Relaxed point defects in Sc2Co3Si5 (P4/mnc)

Each is one defect in a periodic cell, named by the atoms that it adds and removes. Nearby atoms may have rearranged, and its site needn't be the most stable one. Unless it was free, the lattice is the bulk crystal's, which may come from another functional.

One interstitial H atom (Co12HSc8Si20, net moment 0.2 μB), relaxed in r2SCAN with the lattice free:
41
Lattice="0 0 5.2744 10.0578 -0.0106 10.5487 -0.0106 10.0647 10.5487" pbc="T T T"
Si 0.006 0 1.414
Si 0.006 0 3.865
Co 1.434 1.241 5.277
Si 0.268 3.209 5.277
Si 3.237 1.79 6.601
Co 0.027 5.05 6.596
Si 5.306 1.817 7.914
Sc 0.685 2.376 7.914
Co 3.79 3.599 7.914
Si 1.848 4.76 7.914
Si 1.739 6.885 9.138
Si 3.237 1.79 9.227
Co 0.027 5.05 9.232
Si 6.861 0.26 10.551
Sc 5.715 2.646 10.551
Sc 2.665 4.29 10.551
H 2.641 6.228 10.551
Co 1.257 8.633 10.551
Si 5.035 5.026 11.778
Si 1.739 6.885 11.964
Sc 7.688 0.674 13.188
Co 6.464 3.776 13.188
Co 3.612 6.289 13.188
Sc 2.372 9.376 13.188
Si 8.262 3.221 14.506
Si 5.035 5.026 14.598
Co 8.815 1.422 15.825
Sc 7.411 5.705 15.825
Sc 4.3 7.389 15.825
Si 3.2 9.796 15.825
Si 8.262 3.221 17.145
Si 6.818 8.254 17.138
Co 5.023 10.054 17.143
Si 8.243 5.287 18.463
Co 6.282 6.453 18.463
Sc 9.328 7.691 18.463
Si 4.76 8.229 18.463
Si 6.818 8.254 19.788
Co 5.023 10.054 19.782
Si 9.799 6.856 21.1
Co 8.626 8.808 21.1
